Relaxed surfaces of Rb3W2O8 (C2/c)

Miller indices refer to the conventional cell with roughly a = 15.1 Å, b = 6.2 Å, c = 10.8 Å, beta = 102.2°. A slab's termination, or an adsorbate's site, needn't be the most stable one. Unless it was free, the lattice is the bulk crystal's, which may come from another functional.

A (001) slab (32 O, 12 Rb and 8 W atoms, net moment 4 μB), relaxed in r2SCAN with the first 18 atoms held:
52
Lattice="8.3698 0 0 -3.4355 11.868 0 0 0 26.3563" pbc="T T F"
O 1.781 0.11 11.32
O 4.249 6.044 11.32
O 0.356 2.528 11.912
O 4.916 3.183 11.906
O 2.824 8.462 11.912
O -0.987 9.117 11.906
Rb 4.488 0.307 12.222
Rb -1.415 6.241 12.222
Rb 2.449 4.022 13.178
Rb 4.916 9.956 13.178
Rb 6.747 2.847 14.135
Rb 0.844 8.781 14.135
O 2.866 1.485 14.444
O 5.333 7.419 14.444
O 0.115 5.179 14.45
O 2.582 11.113 14.45
O 0.146 0.79 15.036
O 2.614 6.724 15.036
Rb 2.809 0.748 8.18
Rb 0.451 4.847 9.052
O 0.45 1.744 9.185
O 4.586 2.446 9.2
O -1.086 8.19 9.239
Rb 3.115 10.152 9.243
O 2.484 7.47 9.276
O -2.498 10.632 9.728
O 6.261 4.661 9.82
O 0.461 10.544 9.763
O 3.143 4.721 9.981
W -0.999 9.63 10.211
W 4.775 3.836 10.265
W 0.303 1.139 10.843
W 2.676 6.981 10.951
O 7.155 0.279 11.133
O 1.219 6.151 11.506
O -1.077 10.592 14.917
O 4.844 4.7 15.143
W 1.924 0.361 15.434
W 4.38 6.367 15.483
W 0.552 5.518 16.132
W 3.105 11.465 16.106
O 4.886 10.982 16.408
O 6.076 1.232 16.543
O 2.329 5.131 16.581
O 0.172 7.191 16.613
O 2.398 0.619 17.102
O -0.369 4.442 17.133
Rb -1.765 8.991 17.144
O 2.246 10.328 17.146
Rb 4.057 2.876 17.2
O 4.716 6.858 17.155
Rb 2.38 7.875 18.198
